Relaxed surfaces of BiW2Se4Br3 (P312)

Miller indices refer to the conventional cell with roughly a = 6.7 Å, c = 14.4 Å. A slab's termination, or an adsorbate's site, needn't be the most stable one. Unless it was free, the lattice is the bulk crystal's, which may come from another functional.

A (0001) slab (2 Bi, 6 Br, 8 Se and 4 W atoms), relaxed in r2SCAN with the first 7 atoms held:
20
Lattice="6.72 0 0 -3.36 5.8197 0 0 0 25.3079" pbc="T T F"
Se -0.002 1.94 10.663
Se 3.36 1.94 10.667
Se 1.681 4.848 10.663
Se -1.679 4.851 10.663
Br 4.507 0.001 14.424
Br 1.107 1.916 14.424
Br 4.465 3.903 14.424
Se -0.001 1.94 7.373
Se 3.36 1.94 7.373
Se 1.68 4.849 7.373
Se -1.679 4.85 7.373
W 0 0 9.017
W 3.361 0.001 9.018
W -1.681 2.91 9.018
W 1.68 2.909 9.018
Bi 3.36 1.94 16.181
Bi 0 3.88 16.182
Br -1.098 1.905 17.928
Br 2.259 3.916 17.928
Br -1.161 5.818 17.928

A (2-1-12) slab (8 Bi, 24 Br, 32 Se and 16 W atoms), relaxed in r2SCAN with the first 34 atoms held:
80
Lattice="11.6393 0 0 0 15.8233 0 0 0 26.9098" pbc="T T F"
Se 1.94 3.566 11.234
Se 7.76 3.568 11.237
Br 5.821 15.047 11.641
Br 1.916 15.03 11.678
Br 9.723 15.029 11.679
W 0.001 5.058 11.934
W 5.82 5.058 11.934
Bi 3.88 12.969 11.934
Bi 7.76 12.969 11.934
Br 1.916 10.909 12.19
Br 5.821 10.892 12.227
Br 9.723 10.909 12.188
Se 7.76 6.548 12.631
Se 1.94 6.55 12.634
Se 4.848 2.856 12.756
Se 10.671 2.856 12.755
W 2.909 4.345 13.454
W 8.729 4.344 13.456
Se 4.851 5.833 14.154
Se 10.668 5.833 14.154
Se 1.94 2.141 14.279
Se 7.76 2.139 14.276
Br 0.001 13.62 14.683
Br 3.903 13.602 14.721
Br 7.735 13.603 14.72
W 0 3.631 14.976
W 5.821 3.631 14.976
Bi 1.94 11.543 14.976
Bi 9.699 11.543 14.976
Br 3.903 9.483 15.23
Br 7.735 9.482 15.232
Br 0.001 9.465 15.269
Se 1.94 5.121 15.673
Se 7.76 5.123 15.676
Se 5.125 7.528 6.656
Br 11.632 13.576 6.98
Se 10.834 7.301 7.175
Br 3.791 0.498 7.701
Br 7.909 0.673 7.812
W 3.239 6.93 7.921
Se 7.72 5.557 8.134
Se 1.977 4.858 8.183
Bi 1.987 14.786 8.773
Bi 9.685 14.863 8.795
Br 0.081 1.065 8.879
W 0.131 6.431 9.024
W 5.354 6.426 9.015
Se 7.715 7.676 9.125
Br 3.769 12.492 9.106
Br 7.906 12.586 9.072
Se 4.83 4.163 9.725
Se 10.664 4.273 9.677
Se 1.988 8.067 9.678
W 2.923 5.727 10.503
W 8.79 5.74 10.502
Se 10.678 7.314 11.114
Se 4.825 7.324 11.208
Se 10.644 1.365 15.702
Se 4.858 1.375 15.796
W 2.97 2.949 16.408
W 8.742 2.962 16.407
Se 7.808 0.621 17.232
Se 4.844 4.416 17.233
Se 10.649 4.525 17.185
Se 1.895 1.013 17.785
Br 2.087 11.925 17.837
Br 9.588 12.02 17.803
W 5.95 2.257 17.886
W 11.174 2.263 17.895
Br 5.901 7.624 18.031
Bi 3.865 9.649 18.115
Bi 7.807 9.726 18.137
Se 7.796 3.831 18.727
Se 1.9 3.132 18.776
W 9.059 1.759 18.989
Br 2.089 8.016 19.098
Br 9.61 8.19 19.209
Se 5.014 1.387 19.734
Br 5.812 10.936 19.93
Se 10.945 1.16 20.254

A (10-13) slab (6 Bi, 18 Br, 24 Se and 12 W atoms), relaxed in r2SCAN with the first 20 atoms held:
60
Lattice="6.72 0 0 3.36 22.584 0 0 0 25.3715" pbc="T T F"
Br 1.147 3.474 11.062
Bi 6.72 6.088 11.19
Br 5.615 8.72 11.303
Se 3.36 14.085 11.761
Se 6.722 14.087 11.764
Br 4.465 1.992 12.278
W 5.039 15.879 12.421
W 8.401 15.879 12.421
Se 5.041 18.424 12.46
Se 8.401 18.422 12.462
Br 2.253 7.183 12.564
Br 1.107 0.455 13.539
Se 5.039 11.839 13.609
Se 8.399 11.836 13.611
Bi 6.72 3.088 13.651
Br 5.572 5.703 13.778
W 3.36 13.631 14.265
W 6.72 13.63 14.266
Se 3.36 16.176 14.31
Se 6.718 16.174 14.307
Br 2.26 13.824 7.212
Br 4.368 8.408 7.317
Bi 3.312 11.432 7.363
Se 4.756 21.966 7.376
Se 8.661 21.967 7.373
Se 3.355 18.431 7.986
Se 6.714 18.572 8.066
Br 5.635 12.187 8.196
Br 1.018 6.738 8.574
W 4.887 20.185 8.849
W 8.544 20.184 8.845
Br 4.334 5.274 9.712
Bi 3.331 7.876 9.8
Br 2.276 10.771 9.77
Se 5.041 16.303 9.929
Se 8.395 16.308 9.933
W 3.359 18.109 10.572
W 6.718 18.082 10.599
Se 6.716 20.664 10.575
Se 3.351 20.711 10.725
Bi 3.389 1.302 15.052
Br 7.94 21.057 15.1
Br 2.372 3.901 15.154
Se 3.346 9.583 15.417
Se 6.741 9.58 15.413
W 5.042 11.414 16.117
W 8.402 11.467 16.089
Se 5.04 13.944 16.145
Se 8.401 13.993 16.14
Br 5.699 2.45 16.27
Br 4.633 19.471 16.617
Br 2.369 0.699 17.525
Br 8.065 17.932 17.545
Bi 6.921 20.29 17.476
W 3.003 9.405 17.801
W 7.079 9.403 17.798
Se 3.349 11.784 18.052
Se 6.735 11.781 18.053
Se 5.041 8.365 18.656
Se 1.681 7.832 19.103

A (10-13) slab (6 Bi, 18 Br, 24 Se and 12 W atoms), relaxed in r2SCAN with the first 20 atoms held:
60
Lattice="6.72 0 0 3.36 22.584 0 0 0 25.3715" pbc="T T F"
Br 1.147 3.474 11.062
Bi 6.72 6.088 11.19
Br 5.615 8.72 11.303
Se 3.36 14.085 11.761
Se 6.722 14.087 11.764
Br 4.465 1.992 12.278
W 5.039 15.879 12.421
W 8.401 15.879 12.421
Se 5.041 18.424 12.46
Se 8.401 18.422 12.462
Br 2.253 7.183 12.564
Br 1.107 0.455 13.539
Se 5.039 11.839 13.609
Se 8.399 11.836 13.611
Bi 6.72 3.088 13.651
Br 5.572 5.703 13.778
W 3.36 13.631 14.265
W 6.72 13.63 14.266
Se 3.36 16.176 14.31
Se 6.718 16.174 14.307
Br 2.248 13.822 7.213
Br 4.37 8.403 7.313
Bi 3.301 11.434 7.355
Se 4.949 21.925 7.386
Se 8.473 21.926 7.383
Se 3.356 18.407 7.988
Se 6.715 18.58 8.053
Br 5.622 12.186 8.197
Br 1.018 6.737 8.573
W 4.878 20.181 8.838
W 8.553 20.181 8.834
Br 4.337 5.272 9.712
Bi 3.332 7.872 9.79
Br 2.264 10.762 9.76
Se 5.046 16.294 9.925
Se 8.388 16.3 9.93
W 3.359 18.082 10.585
W 6.718 18.08 10.597
Se 6.717 20.672 10.552
Se 3.352 20.697 10.729
Bi 3.391 1.299 15.041
Br 7.933 21.05 15.086
Br 2.375 3.899 15.153
Se 3.341 9.59 15.403
Se 6.748 9.586 15.399
W 5.044 11.416 16.112
W 8.402 11.462 16.105
Se 5.041 13.956 16.14
Se 8.4 13.991 16.139
Br 5.699 2.448 16.269
Br 4.633 19.47 16.628
Br 2.371 0.693 17.521
Bi 6.925 20.298 17.469
Br 8.066 17.934 17.552
W 3.067 9.431 17.799
W 7.017 9.43 17.795
Se 3.373 11.798 18.051
Se 6.713 11.796 18.052
Se 5.042 7.96 18.235
Se 1.681 8.237 19.413

A (10-12) slab (6 Bi, 18 Br, 24 Se and 12 W atoms), relaxed in r2SCAN with the first 20 atoms held:
60
Lattice="6.72 0 0 0 18.4579 0 0 0 27.9106" pbc="T T F"
Br 4.465 4.876 11.887
Br 5.572 8.813 12.614
Bi 0 6.225 13.013
Se 1.681 17.343 13.296
Se 5.041 17.341 13.298
Br 1.107 3.623 13.429
Se 0 12.952 13.479
Se 3.362 12.954 13.481
W 1.679 14.842 13.766
W 5.041 14.842 13.766
Br 2.255 7.603 14.102
Bi 3.36 5.002 14.518
Br 4.507 2.416 14.915
Br 5.613 6.35 15.645
Se 0 15.51 15.558
Se 3.358 15.507 15.555
Se 1.679 11.12 15.738
Se 5.039 11.118 15.741
W 0 13.008 16.023
W 3.36 13.008 16.024
Br 0.89 9.018 7.204
Br 2.205 13.01 7.541
Se 1.405 1.345 7.607
Se 5.313 1.347 7.607
Bi 3.144 10.642 8.134
Br 4.287 7.723 8.744
Se 6.718 16.462 8.909
Se 3.359 16.617 8.958
Br 5.537 11.568 9.348
W 1.53 18.352 9.406
W 5.184 18.352 9.404
Bi 6.49 8.863 9.831
Br 1.035 6.335 10.317
Br 2.218 10.53 10.649
Se 3.358 0.708 11.003
Se 6.714 0.782 11.14
Se 1.681 14.761 11.24
Se 5.035 14.768 11.241
W 3.358 16.639 11.539
W 6.719 16.66 11.51
Br 1.152 0.672 16.897
Br 2.33 4.883 17.221
Bi 3.592 2.354 17.701
Se 1.682 13.69 17.798
Se 5.041 13.743 17.786
Se 3.383 9.272 17.968
Se 6.706 9.276 17.97
W 5.042 11.259 18.244
Br 4.564 18.097 18.194
W 1.683 11.209 18.281
Br 5.792 3.518 18.77
Bi 0.208 0.607 19.413
Se 3.375 11.966 20.103
Se 6.711 11.968 20.102
Br 1.134 16.717 20.086
Br 2.485 2.223 20.324
W 3.721 9.587 20.339
W 6.365 9.589 20.341
Se 1.683 8.747 21.39
Se 5.043 8.32 21.941

A (10-12) slab (6 Bi, 18 Br, 24 Se and 12 W atoms), relaxed in r2SCAN with the first 20 atoms held:
60
Lattice="6.72 0 0 0 18.4579 0 0 0 27.9106" pbc="T T F"
Br 4.465 4.876 11.887
Br 5.572 8.813 12.614
Bi 0 6.225 13.013
Se 1.681 17.343 13.296
Se 5.041 17.341 13.298
Br 1.107 3.623 13.429
Se 0 12.952 13.479
Se 3.362 12.954 13.481
W 1.679 14.842 13.766
W 5.041 14.842 13.766
Br 2.255 7.603 14.102
Bi 3.36 5.002 14.518
Br 4.507 2.416 14.915
Br 5.613 6.35 15.645
Se 0 15.51 15.558
Se 3.358 15.507 15.555
Se 1.679 11.12 15.738
Se 5.039 11.118 15.741
W 0 13.008 16.023
W 3.36 13.008 16.024
Br 0.895 9.009 7.204
Br 2.21 13.007 7.549
Se 1.595 1.313 7.63
Se 5.113 1.314 7.628
Bi 3.149 10.641 8.13
Br 4.293 7.715 8.742
Se 6.717 16.442 8.917
Se 3.358 16.626 8.946
Br 5.544 11.562 9.347
W 1.519 18.349 9.398
W 5.195 18.35 9.395
Bi 6.494 8.858 9.822
Br 1.04 6.328 10.328
Br 2.225 10.521 10.647
Se 3.357 0.711 10.981
Se 6.714 0.771 11.151
Se 1.686 14.753 11.238
Se 5.03 14.759 11.239
W 3.358 16.637 11.538
W 6.719 16.637 11.528
Br 1.157 0.662 16.896
Br 2.336 4.883 17.233
Bi 3.593 2.353 17.692
Se 1.682 13.699 17.792
Se 5.041 13.74 17.786
Se 3.39 9.275 17.949
Se 6.699 9.279 17.953
Br 4.568 18.094 18.193
W 1.684 11.209 18.275
W 5.042 11.257 18.26
Br 5.796 3.511 18.766
Bi 0.211 0.61 19.409
Se 0.014 11.981 20.098
Se 3.352 11.978 20.098
Br 1.129 16.715 20.099
Br 2.487 2.217 20.324
W 3.657 9.609 20.328
W 6.428 9.613 20.332
Se 1.682 8.262 21.057
Se 5.041 8.78 22.158
